Relaxed surfaces of PdTe2 (P-3m1)

Miller indices refer to the conventional cell with roughly a = 4.0 Å, c = 5.1 Å. A slab's termination, or an adsorbate's site, needn't be the most stable one. Unless it was free, the lattice is the bulk crystal's, which may come from another functional.

A (0001) slab (2 Pd and 4 Te atoms), relaxed in RPBE:
6
Lattice="4.0517 0 0 -2.0259 3.5089 0 0 0 22.2312" pbc="T T F"
Te 2.026 1.17 6.955
Pd 0 0 8.372
Te 0 2.339 9.758
Te 2.026 1.17 12.473
Pd 0 0 13.859
Te 0 2.339 15.276

A (0001) slab with CO added as an adsorbate (1 C, 1 O, 6 Pd and 12 Te atoms), relaxed in RPBE with the first 9 atoms held:
20
Lattice="0 7.0178 0 -6.0776 3.5089 0 0 0 22.2312" pbc="T T F"
Te -2.026 1.17 5.705
Te -4.052 4.679 5.705
Te 0 4.679 5.705
Pd 0 0 7.122
Pd -2.026 3.509 7.122
Pd -4.052 7.018 7.122
Te -4.052 2.339 8.508
Te 0 2.339 8.508
Te -2.026 5.848 8.508
Te -4.052 4.678 11.226
Te 0 4.677 11.227
Te -2.026 8.186 11.226
Pd -2.026 3.508 12.609
Pd -4.052 7.017 12.609
Pd 0 7.017 12.609
Te 0 2.338 14.028
Te -2.026 5.847 14.029
Te -4.051 9.356 14.029
C 0 5.453 18.543
O 0 6.566 18.787

A (0001) slab with C added as an adsorbate (1 C, 6 Pd and 12 Te atoms), relaxed in RPBE with the first 9 atoms held:
19
Lattice="0 7.0178 0 -6.0776 3.5089 0 0 0 22.2312" pbc="T T F"
Te -2.026 1.17 5.705
Te -4.052 4.679 5.705
Te 0 4.679 5.705
Pd 0 0 7.122
Pd -2.026 3.509 7.122
Pd -4.052 7.018 7.122
Te -4.052 2.339 8.508
Te 0 2.339 8.508
Te -2.026 5.848 8.508
Te -0.002 4.68 10.872
Te -2.028 1.171 11.352
Te -4.054 4.68 11.352
Pd -1.898 3.586 12.572
Pd -0.003 6.868 12.572
Pd -4.186 7.095 12.569
Te -0.002 2.7 14.247
Te -4.365 9.178 14.247
Te -1.715 5.668 14.25
C -0.001 4.679 15.094

A (0001) slab with C added as an adsorbate (1 C, 6 Pd and 12 Te atoms), relaxed in RPBE with the first 9 atoms held:
19
Lattice="0 7.0178 0 -6.0776 3.5089 0 0 0 22.2312" pbc="T T F"
Te -2.026 1.17 5.705
Te -4.052 4.679 5.705
Te 0 4.679 5.705
Pd 0 0 7.122
Pd -2.026 3.509 7.122
Pd -4.052 7.018 7.122
Te -4.052 2.339 8.508
Te 0 2.339 8.508
Te -2.026 5.848 8.508
Te -0.321 4.789 11.048
Te -2.177 8.074 11.256
Te -4.277 4.791 11.467
Pd -2.159 3.64 12.575
Pd -4.263 7.161 12.651
Pd -0.217 6.904 12.752
Te -4.049 2.451 14.004
C -0.565 1.11 14.291
Te -0.137 3.156 14.373
Te -1.854 7.318 15.617

A (0001) slab (6 Pd and 12 Te atoms), relaxed in RPBE with the first 9 atoms held:
18
Lattice="0 7.0178 0 -6.0776 3.5089 0 0 0 22.2312" pbc="T T F"
Te -2.026 1.17 5.705
Te -4.052 4.679 5.705
Te 0 4.679 5.705
Pd 0 0 7.122
Pd -2.026 3.509 7.122
Pd -4.052 7.018 7.122
Te -4.052 2.339 8.508
Te 0 2.339 8.508
Te -2.026 5.848 8.508
Te -2.026 1.213 11.226
Te -4.052 4.722 11.226
Te 0 4.722 11.226
Pd 0 0.043 12.608
Pd -2.026 3.552 12.608
Pd -4.052 7.061 12.608
Te -4.052 2.381 14.027
Te 0 2.382 14.027
Te -2.026 5.89 14.027

A (0001) slab with H added as an adsorbate (1 H, 6 Pd and 12 Te atoms), relaxed in RPBE with the first 9 atoms held:
19
Lattice="0 7.0178 0 -6.0776 3.5089 0 0 0 22.2312" pbc="T T F"
Te -2.026 1.17 5.705
Te -4.052 4.679 5.705
Te 0 4.679 5.705
Pd 0 0 7.122
Pd -2.026 3.509 7.122
Pd -4.052 7.018 7.122
Te -4.052 2.339 8.508
Te 0 2.339 8.508
Te -2.026 5.848 8.508
Te -4.236 4.785 11.067
Te -2.038 1.196 11.327
Te -0.029 4.676 11.327
Pd -2.142 3.576 12.524
Pd -6.043 3.517 12.683
Pd -4.041 6.984 12.683
Te -3.987 2.335 14.01
Te -1.99 5.794 14.01
Te -5.823 5.701 14.357
H -4.646 5.022 15.399

A (0001) slab with H added as an adsorbate (1 H, 6 Pd and 12 Te atoms), relaxed in RPBE with the first 9 atoms held:
19
Lattice="0 7.0178 0 -6.0776 3.5089 0 0 0 22.2312" pbc="T T F"
Te -2.026 1.17 5.705
Te -4.052 4.679 5.705
Te 0 4.679 5.705
Pd 0 0 7.122
Pd -2.026 3.509 7.122
Pd -4.052 7.018 7.122
Te -4.052 2.339 8.508
Te 0 2.339 8.508
Te -2.026 5.848 8.508
Te -3.975 4.723 11.031
Te -0.038 4.695 11.304
Te -2.03 8.146 11.304
Pd -2.096 3.485 12.621
Pd -6.003 3.552 12.598
Pd -4.107 6.969 12.621
H -1.056 6.408 13.83
Te -0.037 2.332 14.023
Te -4.077 9.329 14.023
Te -2.582 5.527 14.362

A (0001) slab with OH added as an adsorbate (1 H, 1 O, 6 Pd and 12 Te atoms), relaxed in RPBE with the first 9 atoms held:
20
Lattice="0 7.0178 0 -6.0776 3.5089 0 0 0 22.2312" pbc="T T F"
Te -2.026 1.17 5.705
Te -4.052 4.679 5.705
Te 0 4.679 5.705
Pd 0 0 7.122
Pd -2.026 3.509 7.122
Pd -4.052 7.018 7.122
Te -4.052 2.339 8.508
Te 0 2.339 8.508
Te -2.026 5.848 8.508
Te -4.031 4.478 11.094
Te -6.016 8.139 11.298
Te -2.034 8.134 11.324
Pd -2.016 3.496 12.64
Pd -4.034 6.884 12.577
Pd -6.039 3.491 12.656
Te -2.014 5.848 14.02
Te -6.058 5.855 14.02
Te -4.024 2.453 14.171
O -4.176 3.737 15.807
H -3.411 3.556 16.383

A (0001) slab with OH added as an adsorbate (1 H, 1 O, 6 Pd and 12 Te atoms), relaxed in RPBE with the first 9 atoms held:
20
Lattice="0 7.0178 0 -6.0776 3.5089 0 0 0 22.2312" pbc="T T F"
Te -2.026 1.17 5.705
Te -4.052 4.679 5.705
Te 0 4.679 5.705
Pd 0 0 7.122
Pd -2.026 3.509 7.122
Pd -4.052 7.018 7.122
Te -4.052 2.339 8.508
Te 0 2.339 8.508
Te -2.026 5.848 8.508
Te -4.052 4.518 11.101
Te -6.041 8.184 11.276
Te -2.063 8.184 11.276
Pd -4.052 6.915 12.537
Pd -6.068 3.532 12.639
Pd -2.035 3.532 12.639
Te -6.06 5.886 14.006
Te -2.043 5.886 14.006
Te -4.052 2.478 14.148
H -4.052 4.311 15.929
O -4.052 3.338 16.008

A (0001) slab with OH added as an adsorbate (1 H, 1 O, 6 Pd and 12 Te atoms), relaxed in RPBE with the first 9 atoms held:
20
Lattice="0 7.0178 0 -6.0776 3.5089 0 0 0 22.2312" pbc="T T F"
Te -2.026 1.17 5.705
Te -4.052 4.679 5.705
Te 0 4.679 5.705
Pd 0 0 7.122
Pd -2.026 3.509 7.122
Pd -4.052 7.018 7.122
Te -4.052 2.339 8.508
Te 0 2.339 8.508
Te -2.026 5.848 8.508
Te 0 4.766 11.049
Te -2.079 1.221 11.335
Te -3.998 4.73 11.335
Pd 0 0.026 12.574
Pd -1.983 3.542 12.649
Pd -4.094 7.05 12.649
Te 0 2.322 14.029
Te -1.922 5.845 14.074
Te -4.156 9.353 14.074
O 0 5.126 15.427
H 0 5.668 16.24

A (0001) slab with O2H added as an adsorbate (1 H, 2 O, 6 Pd and 12 Te atoms), relaxed in RPBE with the first 9 atoms held:
21
Lattice="0 7.0178 0 -6.0776 3.5089 0 0 0 22.2312" pbc="T T F"
Te -2.026 1.17 5.705
Te -4.052 4.679 5.705
Te 0 4.679 5.705
Pd 0 0 7.122
Pd -2.026 3.509 7.122
Pd -4.052 7.018 7.122
Te -4.052 2.339 8.508
Te 0 2.339 8.508
Te -2.026 5.848 8.508
Te -6.07 7.985 11.099
Te -4.063 4.615 11.314
Te -1.984 8.123 11.279
Pd -1.998 3.47 12.65
Pd -4.053 6.99 12.635
Pd -6.075 10.391 12.566
Te -2.011 5.841 14.012
Te -4.058 9.342 14.012
Te -6.059 5.92 14.145
O -0.293 3.752 15.798
O -5.536 6.868 16.933
H -4.848 7.564 16.906
